Relaxed structures: Fm-3m YN(100) on Pm-3m LaAlO3(100)

5 cells of YN(100) on 4 of LaAlO3(100), with [031] along [010]; the film is strained by −2.3% and −2.3% in the plane and +1.1% along its normal. The learned potential PET-MAD placed the film on the substrate, for up to three pairs of terminations. DFT then relaxed up to 6 Å on each side of the interface, with the rest of the substrate held and the rest of the film rigid, and the same atoms of each slab alone.

The strained slab of Fm-3m YN(100) alone (50 N and 50 Y atoms), relaxed in r2SCAN+rVV10:
100
Lattice="7.5497 0 0 0 7.5497 0 0 0 35.84" pbc="T T F"
Y 4.905 1.503 6.845
Y 0.375 3.015 6.846
Y 3.396 4.524 6.846
Y 6.415 6.035 6.847
Y 1.885 7.545 6.846
N 7.168 0.751 6.898
N 2.638 2.26 6.898
N 5.658 3.772 6.897
N 1.129 5.282 6.899
N 4.148 6.791 6.898
N 4.904 1.509 9.249
N 0.375 3.019 9.249
N 3.395 4.528 9.249
N 6.415 6.038 9.25
Y 7.17 0.752 9.265
Y 2.64 2.26 9.265
Y 5.659 3.771 9.264
Y 1.131 5.281 9.264
Y 4.15 6.791 9.265
N 1.885 7.548 9.25
N 7.17 0.753 11.744
Y 4.905 1.508 11.744
N 2.641 2.263 11.744
Y 0.376 3.018 11.744
N 5.66 3.773 11.744
Y 3.396 4.528 11.744
N 1.131 5.283 11.744
Y 6.415 6.038 11.744
N 4.151 6.793 11.744
Y 1.886 7.548 11.744
Y 7.17 0.753 14.215
N 4.905 1.508 14.215
Y 2.641 2.263 14.215
N 0.376 3.018 14.215
Y 5.66 3.773 14.215
N 3.396 4.528 14.215
Y 1.131 5.283 14.215
N 6.415 6.038 14.215
Y 4.151 6.793 14.215
N 1.886 7.548 14.215
N 7.17 0.753 16.686
Y 4.905 1.508 16.686
N 2.641 2.263 16.686
Y 0.376 3.018 16.686
N 5.66 3.773 16.686
Y 3.396 4.528 16.686
N 1.131 5.283 16.686
Y 6.415 6.038 16.686
N 4.151 6.793 16.686
Y 1.886 7.548 16.686
Y 7.17 0.753 19.158
N 4.905 1.508 19.158
Y 2.641 2.263 19.158
N 0.376 3.018 19.158
Y 5.66 3.773 19.158
N 3.396 4.528 19.158
Y 1.131 5.283 19.158
N 6.415 6.038 19.158
Y 4.151 6.793 19.158
N 1.886 7.548 19.158
N 7.17 0.753 21.629
Y 4.905 1.508 21.629
N 2.641 2.263 21.629
Y 0.376 3.018 21.629
N 5.66 3.773 21.629
Y 3.396 4.528 21.629
N 1.131 5.283 21.629
Y 6.415 6.038 21.629
N 4.151 6.793 21.629
Y 1.886 7.548 21.629
Y 7.17 0.753 24.101
N 4.905 1.508 24.101
Y 2.641 2.263 24.101
N 0.376 3.018 24.101
Y 5.66 3.773 24.101
N 3.396 4.528 24.101
Y 1.131 5.283 24.101
N 6.415 6.038 24.101
Y 4.151 6.793 24.101
N 1.886 7.548 24.101
N 7.169 0.753 26.592
Y 4.907 1.507 26.577
N 2.639 2.263 26.592
Y 0.377 3.017 26.577
N 5.659 3.773 26.592
Y 3.397 4.527 26.577
N 1.129 5.283 26.592
Y 6.417 6.036 26.577
N 4.149 6.793 26.592
Y 1.887 7.546 26.577
N 4.904 1.505 28.944
N 0.374 3.015 28.944
N 3.394 4.525 28.944
N 6.414 6.035 28.944
N 1.884 7.545 28.944
Y 7.17 0.75 28.995
Y 2.64 2.259 28.995
Y 5.66 3.769 28.995
Y 1.13 5.279 28.995
Y 4.15 6.789 28.995

The interface (20 Al, 20 La, 50 N, 60 O and 50 Y atoms), relaxed in r2SCAN+rVV10:
200
Lattice="7.5497 0 0 0 7.5497 0 0 0 56" pbc="T T F"
O 0.111 2.016 6.743
O 3.663 2.019 6.742
O 0.109 5.532 6.743
O 3.662 5.53 6.742
Al 5.663 1.917 6.797
O 5.663 3.774 6.843
Al 5.663 5.633 6.797
O 5.662 7.549 6.755
Al 1.887 1.713 6.902
Al 1.886 5.838 6.903
O 1.888 0 7.032
La 3.849 0.001 8.624
La 7.475 0.002 8.623
O 5.661 1.831 8.639
O 1.887 2.134 8.647
La 3.841 3.777 8.618
La 7.483 3.776 8.618
O 1.887 5.41 8.646
O 5.661 5.715 8.639
O 1.886 7.548 10.412
Al 1.888 1.913 10.53
O 3.782 1.868 10.527
Al 5.662 1.879 10.548
O 7.543 1.874 10.527
O 5.661 3.774 10.497
Al 1.888 5.634 10.53
O 3.781 5.678 10.527
Al 5.662 5.668 10.548
O 7.543 5.672 10.527
O 5.666 7.549 10.557
O 1.892 3.774 10.663
La 0 0 12.41
La 3.775 0 12.41
O 1.887 1.887 12.41
O 5.662 1.887 12.41
La 0 3.775 12.41
La 3.775 3.775 12.41
O 1.887 5.662 12.41
O 5.662 5.662 12.41
O 1.887 0 14.297
O 5.662 0 14.297
O 0 1.887 14.297
Al 1.887 1.887 14.297
O 3.775 1.887 14.297
Al 5.662 1.887 14.297
O 1.887 3.775 14.297
O 5.662 3.775 14.297
O 0 5.662 14.297
Al 1.887 5.662 14.297
O 3.775 5.662 14.297
Al 5.662 5.662 14.297
La 0 0 16.185
La 3.775 0 16.185
O 1.887 1.887 16.185
O 5.662 1.887 16.185
La 0 3.775 16.185
La 3.775 3.775 16.185
O 1.887 5.662 16.185
O 5.662 5.662 16.185
O 1.887 0 18.072
O 5.662 0 18.072
O 0 1.887 18.072
Al 1.887 1.887 18.072
O 3.775 1.887 18.072
Al 5.662 1.887 18.072
O 1.887 3.775 18.072
O 5.662 3.775 18.072
O 0 5.662 18.072
Al 1.887 5.662 18.072
O 3.775 5.662 18.072
Al 5.662 5.662 18.072
La 3.786 0 19.949
La 7.526 7.545 19.939
O 5.694 1.841 19.975
O 1.872 2.002 19.967
La 0.005 3.778 19.966
La 3.772 3.78 19.978
O 1.866 5.547 19.966
O 5.682 5.708 19.97
O 1.827 0.006 21.572
Al 1.907 1.857 21.845
O 3.792 1.863 21.836
O 5.647 3.768 21.779
O 3.777 5.704 21.802
O 5.692 0.012 21.942
Al 5.652 1.909 21.895
Al 5.643 5.641 21.883
Al 1.893 5.685 21.857
O 7.537 5.661 21.91
O -0.001 1.894 21.959
O 1.893 3.766 22.018
La 0.177 0.065 23.629
O 2.064 1.471 23.719
O 1.969 6.061 23.697
La 3.894 7.461 23.682
La 7.313 3.853 23.776
O 5.587 5.606 23.831
La 3.472 3.632 23.869
O 5.625 1.96 23.951
O 1.58 3.755 24.969
Y 5.81 2.021 26.94
N 0.504 1.225 27.115
N 3.612 2.813 27.105
Y 1.327 3.554 27.059
N 6.587 4.28 27.095
N 5.037 7.333 27.061
Y 2.766 0.526 27.16
Y 4.327 5.086 27.156
Y 7.344 6.538 27.18
N 2.072 5.867 27.264
N 2.807 0.547 29.514
Y 0.522 1.302 29.527
N 5.825 2.03 29.529
Y 3.569 2.793 29.524
Y 6.587 4.27 29.524
N 4.331 5.064 29.506
N 7.316 6.561 29.507
Y 5.071 7.344 29.537
N 1.298 3.537 29.588
Y 2.05 5.8 29.56
Y 2.805 0.528 32.009
N 0.54 1.283 32.009
Y 5.825 2.038 32.009
N 3.56 2.793 32.009
Y 1.295 3.548 32.009
N 6.58 4.303 32.009
Y 4.315 5.058 32.009
N 2.05 5.813 32.009
Y 7.335 6.568 32.009
N 5.07 7.323 32.009
N 2.805 0.528 34.481
Y 0.54 1.283 34.481
N 5.825 2.038 34.481
Y 3.56 2.793 34.481
N 1.295 3.548 34.481
Y 6.58 4.303 34.481
N 4.315 5.058 34.481
Y 2.05 5.813 34.481
N 7.335 6.568 34.481
Y 5.07 7.323 34.481
Y 2.805 0.528 36.952
N 0.54 1.283 36.952
Y 5.825 2.038 36.952
N 3.56 2.793 36.952
Y 1.295 3.548 36.952
N 6.58 4.303 36.952
Y 4.315 5.058 36.952
N 2.05 5.813 36.952
Y 7.335 6.568 36.952
N 5.07 7.323 36.952
N 2.805 0.528 39.423
Y 0.54 1.283 39.423
N 5.825 2.038 39.423
Y 3.56 2.793 39.423
N 1.295 3.548 39.423
Y 6.58 4.303 39.423
N 4.315 5.058 39.423
Y 2.05 5.813 39.423
N 7.335 6.568 39.423
Y 5.07 7.323 39.423
Y 2.805 0.528 41.895
N 0.54 1.283 41.895
Y 5.825 2.038 41.895
N 3.56 2.793 41.895
Y 1.295 3.548 41.895
N 6.58 4.303 41.895
Y 4.315 5.058 41.895
N 2.05 5.813 41.895
Y 7.335 6.568 41.895
N 5.07 7.323 41.895
N 2.805 0.528 44.366
Y 0.54 1.283 44.366
N 5.825 2.038 44.366
Y 3.56 2.793 44.366
N 1.295 3.548 44.366
Y 6.58 4.303 44.366
N 4.315 5.058 44.366
Y 2.05 5.813 44.366
N 7.335 6.568 44.366
Y 5.07 7.323 44.366
Y 2.806 0.526 46.842
Y 5.826 2.036 46.842
Y 1.296 3.546 46.842
Y 4.316 5.056 46.842
Y 7.336 6.566 46.842
N 0.539 1.282 46.857
N 3.558 2.792 46.857
N 6.578 4.302 46.857
N 2.049 5.812 46.857
N 5.068 7.322 46.857
N 2.804 0.524 49.209
N 5.824 2.034 49.209
N 1.294 3.544 49.209
N 4.314 5.054 49.209
N 7.333 6.564 49.209
Y 0.54 1.279 49.26
Y 3.559 2.789 49.26
Y 6.579 4.299 49.26
Y 2.05 5.809 49.26
Y 5.069 7.319 49.26

The interface (20 Al, 20 La, 50 N, 60 O and 50 Y atoms), relaxed in r2SCAN+rVV10:
200
Lattice="7.5497 0 0 0 7.5497 0 0 0 57.6" pbc="T T F"
O 5.934 1.886 7.035
O 5.935 5.662 7.035
La 7.214 0.001 7.246
La 7.213 3.775 7.245
O 1.81 0 8.726
O 1.813 3.774 8.727
O 0.097 1.887 8.881
Al 5.506 1.888 8.878
O 0.097 5.66 8.88
Al 5.505 5.664 8.878
O 5.719 0 9.019
O 5.716 3.775 9.018
Al 1.943 1.887 9.064
O 3.734 1.888 9.12
Al 1.943 5.662 9.064
O 3.733 5.665 9.118
La 3.81 0.002 10.809
La 7.515 0.005 10.844
O 5.708 1.887 10.831
La 3.811 3.779 10.808
La 7.513 3.778 10.843
O 5.706 5.66 10.831
O 1.842 1.884 10.865
O 1.843 5.661 10.865
O 1.887 0 12.729
O 5.662 0 12.729
O 0 1.887 12.729
Al 1.887 1.887 12.729
O 3.775 1.887 12.729
Al 5.662 1.887 12.729
O 1.887 3.775 12.729
O 5.662 3.775 12.729
O 0 5.662 12.729
Al 1.887 5.662 12.729
O 3.775 5.662 12.729
Al 5.662 5.662 12.729
La 0 0 14.617
La 3.775 0 14.617
O 1.887 1.887 14.617
O 5.662 1.887 14.617
La 0 3.775 14.617
La 3.775 3.775 14.617
O 1.887 5.662 14.617
O 5.662 5.662 14.617
O 1.887 0 16.504
O 5.662 0 16.504
O 0 1.887 16.504
Al 1.887 1.887 16.504
O 3.775 1.887 16.504
Al 5.662 1.887 16.504
O 1.887 3.775 16.504
O 5.662 3.775 16.504
O 0 5.662 16.504
Al 1.887 5.662 16.504
O 3.775 5.662 16.504
Al 5.662 5.662 16.504
La 0 0 18.392
La 3.775 0 18.392
O 1.887 1.887 18.392
O 5.662 1.887 18.392
La 0 3.775 18.392
La 3.775 3.775 18.392
O 1.887 5.662 18.392
O 5.662 5.662 18.392
O 3.767 5.642 20.249
O 1.905 0 20.288
O 5.643 0.001 20.268
O 0.006 1.869 20.293
Al 1.884 1.886 20.283
O 3.769 1.908 20.26
Al 5.667 1.887 20.27
O 1.868 3.775 20.302
O 5.684 3.776 20.276
O 0.005 5.682 20.308
Al 1.885 5.664 20.284
Al 5.663 5.665 20.272
La 3.734 0.004 22.144
O 5.615 1.883 22.145
La 3.737 3.774 22.141
O 5.579 5.673 22.145
La 0.045 0.007 22.218
O 1.943 1.871 22.193
La 0.038 3.775 22.211
O 1.96 5.677 22.198
Al 5.728 1.892 23.939
O 7.513 1.902 23.93
Al 5.717 5.67 23.938
O 7.503 5.655 23.89
O 1.932 0.006 24.027
O 1.964 3.767 23.972
O 5.618 0.005 24.248
Al 1.741 1.898 24.163
O 3.885 1.867 24.167
O 5.594 3.781 24.213
Al 1.728 5.658 24.152
O 3.873 5.689 24.203
La 3.583 0.047 25.726
La 3.575 3.813 25.739
O 2.147 1.917 26.03
O 1.988 5.556 25.996
Y 0.956 4.981 27.994
N 4.651 1.071 28.202
Y 2.315 1.864 28.335
Y 6.94 0.371 28.368
N 3.21 4.114 28.383
N 6.19 5.643 28.42
N 0.116 2.64 28.526
Y 5.497 3.367 28.515
N 1.675 7.161 28.532
Y 3.931 6.362 28.612
N 6.917 0.354 30.804
Y 0.179 2.645 30.842
N 5.429 3.365 30.824
Y 4.67 1.121 30.903
N 2.43 1.875 30.883
Y 3.124 4.111 30.856
Y 6.253 5.636 30.855
N 3.938 6.399 30.851
Y 1.63 7.141 30.853
N 0.916 4.895 30.968
Y 6.945 0.358 33.339
N 4.68 1.113 33.339
Y 2.415 1.868 33.339
N 0.15 2.623 33.339
Y 5.435 3.378 33.339
N 3.17 4.133 33.339
Y 0.905 4.888 33.339
N 6.19 5.643 33.339
Y 3.925 6.398 33.339
N 1.66 7.153 33.339
N 6.945 0.358 35.81
Y 4.68 1.113 35.81
N 2.415 1.868 35.81
Y 0.15 2.623 35.81
N 5.435 3.378 35.81
Y 3.17 4.133 35.81
N 0.905 4.888 35.81
Y 6.19 5.643 35.81
N 3.925 6.398 35.81
Y 1.66 7.153 35.81
Y 6.945 0.358 38.282
N 4.68 1.113 38.282
Y 2.415 1.868 38.282
N 0.15 2.623 38.282
Y 5.435 3.378 38.282
N 3.17 4.133 38.282
Y 0.905 4.888 38.282
N 6.19 5.643 38.282
Y 3.925 6.398 38.282
N 1.66 7.153 38.282
N 6.945 0.358 40.753
Y 4.68 1.113 40.753
N 2.415 1.868 40.753
Y 0.15 2.623 40.753
N 5.435 3.378 40.753
Y 3.17 4.133 40.753
N 0.905 4.888 40.753
Y 6.19 5.643 40.753
N 3.925 6.398 40.753
Y 1.66 7.153 40.753
Y 6.945 0.358 43.225
N 4.68 1.113 43.225
Y 2.415 1.868 43.225
N 0.15 2.623 43.225
Y 5.435 3.378 43.225
N 3.17 4.133 43.225
Y 0.905 4.888 43.225
N 6.19 5.643 43.225
Y 3.925 6.398 43.225
N 1.66 7.153 43.225
N 6.945 0.358 45.696
Y 4.68 1.113 45.696
N 2.415 1.868 45.696
Y 0.15 2.623 45.696
N 5.435 3.378 45.696
Y 3.17 4.133 45.696
N 0.905 4.888 45.696
Y 6.19 5.643 45.696
N 3.925 6.398 45.696
Y 1.66 7.153 45.696
Y 6.946 0.356 48.172
N 4.679 1.113 48.187
Y 2.417 1.866 48.172
N 0.149 2.622 48.187
Y 5.436 3.376 48.172
N 3.169 4.132 48.187
Y 0.907 4.886 48.172
N 6.189 5.642 48.187
Y 3.926 6.396 48.172
N 1.659 7.152 48.187
N 6.944 0.355 50.539
N 2.414 1.865 50.539
N 5.434 3.374 50.539
N 0.904 4.884 50.539
N 3.924 6.394 50.539
Y 4.68 1.109 50.59
Y 0.15 2.619 50.59
Y 3.17 4.129 50.59
Y 6.189 5.639 50.59
Y 1.66 7.149 50.59
